Relaxed structures: Fm-3m Au(111) on P2/c GdTaO4(010)

11 cells of Au(111) on 3 of GdTaO4(010), with [1-21] along [100]; the film is strained by +3.3% and −2.0% in the plane and −1.0% along its normal. The learned potential PET-MAD placed the film on the substrate, for up to three pairs of terminations. DFT then relaxed up to 6 Å on each side of the interface, with the rest of the substrate held and the rest of the film rigid, and the same atoms of each slab alone.

The interface (Au55Gd24O96Ta24), relaxed in r2SCAN+rVV10:
199
Lattice="5.141 0 0 1.8568 15.8687 0 0 0 46.08" pbc="T T F"
O 4.016 2.881 6.648
O 2.053 5.063 6.647
O 4.636 8.17 6.648
O 2.672 10.352 6.647
O 5.254 13.46 6.648
O 3.29 15.642 6.647
Gd 5.294 1.325 7.604
Gd 5.913 6.614 7.604
Gd 6.532 11.904 7.604
Ta 3.032 3.969 7.753
Ta 3.651 9.259 7.753
Ta 4.27 14.548 7.753
O 1.66 2.725 8.491
O 4.407 5.21 8.494
O 2.279 8.015 8.491
O 5.026 10.5 8.494
O 2.898 13.304 8.491
O 5.644 15.789 8.494
O 1.393 0.063 9.299
O 4.055 2.581 9.3
O 2.012 5.353 9.299
O 4.674 7.87 9.3
O 2.631 10.642 9.299
O 5.293 13.16 9.3
Ta 2.725 1.322 9.987
Ta 3.344 6.611 9.987
Ta 3.962 11.901 9.987
Gd 0.464 3.968 10.338
Gd 1.083 9.258 10.338
Gd 1.702 14.547 10.338
O 3.907 0.508 11.171
O 1.541 2.136 11.169
O 4.526 5.798 11.171
O 2.16 7.426 11.169
O 5.144 11.087 11.171
O 2.779 12.715 11.169
O 4.216 3.185 12.062
O 1.853 4.75 12.062
O 4.835 8.474 12.062
O 2.472 10.039 12.062
O 5.454 13.764 12.062
O 3.091 15.329 12.062
Gd 0.155 1.322 12.888
Gd 0.774 6.612 12.888
Gd 1.393 11.902 12.888
Ta 3.035 3.967 13.282
Ta 3.654 9.257 13.282
Ta 4.273 14.546 13.282
O 1.701 2.689 13.999
O 4.369 5.245 13.999
O 2.32 7.979 13.999
O 4.988 10.534 13.999
O 2.939 13.269 13.999
O 5.607 15.824 13.999
O 1.391 0.045 14.673
O 4.059 2.6 14.673
O 2.01 5.334 14.673
O 4.678 7.89 14.673
O 2.629 10.624 14.673
O 5.297 13.179 14.673
Ta 2.725 1.322 15.391
Ta 3.344 6.612 15.391
Ta 3.963 11.902 15.391
Gd 0.464 3.967 15.784
Gd 1.083 9.257 15.784
Gd 1.702 14.546 15.784
O 3.907 0.54 16.61
O 1.544 2.105 16.61
O 4.526 5.829 16.61
O 2.163 7.394 16.61
O 5.145 11.119 16.61
O 2.782 12.684 16.61
O 4.216 3.185 17.524
O 1.853 4.75 17.524
O 4.835 8.474 17.524
O 2.472 10.039 17.524
O 5.454 13.764 17.524
O 3.091 15.329 17.524
Gd 0.155 1.322 18.35
Gd 0.774 6.612 18.35
Gd 1.393 11.902 18.35
Ta 3.035 3.967 18.743
Ta 3.654 9.257 18.743
Ta 4.273 14.546 18.743
O 1.701 2.689 19.461
O 4.369 5.245 19.461
O 2.32 7.979 19.461
O 4.988 10.534 19.461
O 2.939 13.269 19.461
O 5.607 15.824 19.461
O 1.391 0.045 20.135
O 4.059 2.6 20.135
O 2.01 5.334 20.135
O 4.678 7.89 20.135
O 2.629 10.624 20.135
O 5.297 13.179 20.135
Ta 2.725 1.322 20.853
Ta 3.344 6.612 20.853
Ta 3.963 11.902 20.853
Gd 0.464 3.967 21.246
Gd 1.083 9.257 21.246
Gd 1.702 14.546 21.246
O 3.907 0.54 22.072
O 1.544 2.105 22.072
O 4.526 5.829 22.072
O 2.163 7.394 22.072
O 5.145 11.119 22.072
O 2.782 12.684 22.072
O 4.209 3.17 23.003
O 1.865 4.771 23.007
O 4.824 8.455 23.009
O 2.48 10.054 23.006
O 5.442 13.741 22.992
O 3.103 15.351 22.992
Gd 0.161 1.327 23.826
Gd 0.775 6.613 23.836
Gd 6.527 11.898 23.828
Ta 3.038 3.97 24.207
Ta 3.651 9.255 24.21
Ta 4.273 14.546 24.191
O 1.728 2.683 24.886
O 4.352 5.258 24.893
O 2.34 7.966 24.895
O 4.96 10.544 24.89
O 2.947 13.266 24.869
O 5.597 15.827 24.867
O 1.359 0.045 25.67
O 4.117 2.6 25.682
O 1.973 5.324 25.695
O 4.719 7.9 25.698
O 2.572 10.624 25.687
O 5.329 13.181 25.671
Ta 2.742 1.317 26.351
Ta 3.346 6.612 26.362
Ta 3.946 11.91 26.353
Gd 0.474 3.954 26.724
Gd 6.216 9.269 26.733
Gd 1.702 14.548 26.67
O 3.738 0.306 27.513
O 1.759 2.321 27.531
O 4.363 5.624 27.536
O 2.329 7.596 27.538
O 4.933 10.912 27.534
O 2.951 12.922 27.517
Au 4.996 0.06 29.981
Au 4.77 2.97 29.977
Au 2.127 4.418 29.981
Au 4.684 5.826 30.008
Au 2.046 7.315 30.014
Au 4.62 8.726 29.977
Au 1.972 10.173 29.97
Au 1.75 13.084 29.984
Au 4.31 14.51 29.995
Au 2.29 1.54 30.064
Au 4.451 11.596 30.055
Au 3.999 1.455 32.344
Au 1.226 5.799 32.344
Au 3.742 7.224 32.332
Au 3.485 12.991 32.345
Au 1.488 0.013 32.358
Au 1.339 2.913 32.374
Au 3.844 4.344 32.353
Au 1.11 8.676 32.365
Au 3.618 10.104 32.361
Au 6.142 11.555 32.356
Au 5.985 14.438 32.355
Au 0.525 1.399 34.678
Au 3.031 2.841 34.678
Au 5.536 4.284 34.678
Au 2.901 5.727 34.678
Au 5.407 7.169 34.678
Au 2.771 8.612 34.678
Au 5.277 10.055 34.678
Au 2.642 11.497 34.678
Au 5.147 12.94 34.678
Au 2.512 14.382 34.678
Au 5.017 15.825 34.678
Au 2.232 1.381 37.022
Au 4.738 2.823 37.022
Au 2.103 4.266 37.022
Au 4.608 5.708 37.022
Au 1.973 7.151 37.022
Au 4.479 8.594 37.022
Au 1.843 10.036 37.022
Au 4.349 11.479 37.022
Au 1.713 12.921 37.022
Au 4.219 14.364 37.022
Au 6.725 15.807 37.022
Au 3.94 1.368 39.42
Au 1.305 2.811 39.42
Au 3.81 4.254 39.42
Au 1.175 5.696 39.42
Au 3.681 7.139 39.42
Au 1.045 8.581 39.42
Au 3.551 10.024 39.42
Au 6.057 11.467 39.42
Au 3.421 12.909 39.42
Au 5.927 14.352 39.42
Au 3.292 15.794 39.42

The strained slab of Fm-3m Au(111) alone (Au55), relaxed in r2SCAN+rVV10:
55
Lattice="5.141 0 0 1.8568 15.8687 0 0 0 23.04" pbc="T T F"
Au 4.951 0.084 6.834
Au 2.315 1.528 6.834
Au 4.82 2.969 6.834
Au 2.184 4.412 6.835
Au 4.689 5.855 6.838
Au 2.053 7.297 6.838
Au 4.559 8.741 6.839
Au 1.925 10.182 6.839
Au 4.431 11.625 6.839
Au 1.795 13.068 6.838
Au 4.302 14.51 6.838
Au 1.507 0.037 9.2
Au 4.012 1.479 9.199
Au 1.376 2.921 9.2
Au 3.881 4.363 9.2
Au 1.246 5.806 9.2
Au 3.751 7.248 9.201
Au 1.116 8.691 9.201
Au 3.622 10.135 9.201
Au 6.128 11.578 9.201
Au 3.493 13.02 9.201
Au 5.999 14.464 9.2
Au 0.552 1.43 11.527
Au 3.058 2.873 11.527
Au 5.563 4.316 11.527
Au 2.928 5.758 11.527
Au 5.434 7.201 11.527
Au 2.798 8.643 11.527
Au 5.304 10.086 11.527
Au 2.668 11.529 11.527
Au 5.174 12.971 11.527
Au 2.539 14.414 11.527
Au 5.044 15.856 11.527
Au 2.259 1.412 13.871
Au 4.765 2.855 13.871
Au 2.13 4.297 13.871
Au 4.635 5.74 13.871
Au 2 7.183 13.871
Au 4.505 8.625 13.871
Au 1.87 10.068 13.871
Au 4.376 11.51 13.871
Au 1.74 12.953 13.871
Au 4.246 14.396 13.871
Au 6.752 15.838 13.871
Au 3.967 1.4 16.269
Au 1.332 2.842 16.269
Au 3.837 4.285 16.269
Au 1.202 5.728 16.269
Au 3.708 7.17 16.269
Au 1.072 8.613 16.269
Au 3.578 10.056 16.269
Au 6.084 11.498 16.269
Au 3.448 12.941 16.269
Au 5.954 14.383 16.269
Au 3.318 15.826 16.269
